Ba3PbCu4Te8 (I4mm)

Ba3PbCu4Te8 was modelled from BaCuTe2 (P4/nmm; itself a constructed crystal) by replacing 25% of the Ba by Pb in an ordered pattern.

The geometry is from r2SCAN (our DFT code, 500 eV cutoff) under symmetry constraints. Single-point runs followed with the hybrid HSE06 (our DFT code). Values from PBEsol (our DFT code) and the machine-learned potential MACE-MPA-0 follow a separate relaxation.

Computing times, on virtual CPUs of a shared AMD EPYC server
Method | k-points | One run
r2SCAN (our DFT code) | 5×5×5 | 2.8 min on 2 CPUs
r2SCAN (GPAW) | 5×5×5 | not given
PBEsol (our DFT code) | 5×5×5 | 2.9 min on 1 CPU
OFR2 (VASP) | 5×5×5 | not given
HSE06 (our DFT code) | 5×5×5 | 1.7 min on 16 CPUs
MACE-MPA-0 | n/a | under 1 s on 1 CPU
One run is the wall time to compute the 16-atom cell from scratch, at fixed geometry with those k-points, plus any analysis of its bands, orbitals and charges, which differs between methods.

A machine-learned potential finds that this structure, once disturbed, distorts and gains at least 6 meV per atom. HSE06 tends to make a metal's bands too wide and its moments too large, so a GGA is often nearer to measurement. The density of states is a broadened average over interpolated bands, and can be 20% or more from the value at the Fermi level itself.

data_Ba3PbCu4Te8
_symmetry_space_group_name_H-M 'I4mm'
_symmetry_Int_Tables_number 107
_cell_length_a 6.89
_cell_length_b 6.89
_cell_length_c 20.685
_cell_angle_alpha 90
_cell_angle_beta 90
_cell_angle_gamma 90
loop_
_atom_site_label
_atom_site_fract_x
_atom_site_fract_y
_atom_site_fract_z
Cu1 0 0 0.1965
Cu2 0 0 0.6893
Cu3 0 0.5 0.3043
Te1 0.2509 0.2509 0.2478
Te2 0 0 0.0693
Te3 0 0 0.5662
Te4 0 0.5 0.4281
Pb1 0 0 0.9247
Ba1 0 0 0.3944
Ba2 0 0.5 0.1017

Method | Formation energy (eV/atom) | Volume per atom (Å³) | Density of states within 0.4 eV of E_F (states/eV per atom)
r2SCAN | −0.861 | 30.68 | 0.25
HSE06 | n/a | n/a | 0.18
PBEsol | −0.723 | 29.08 | 0.25
MACE-MPA-0 | −0.748 | 31.41 | n/a

It has no band gap in r2SCAN, and the states at the Fermi level are mainly Te p and Cu d. It has none in HSE06 either.

At 0 K, MACE-MPA-0 finds it unstable, with imaginary vibration at the zone centre (down to 62i cm⁻¹).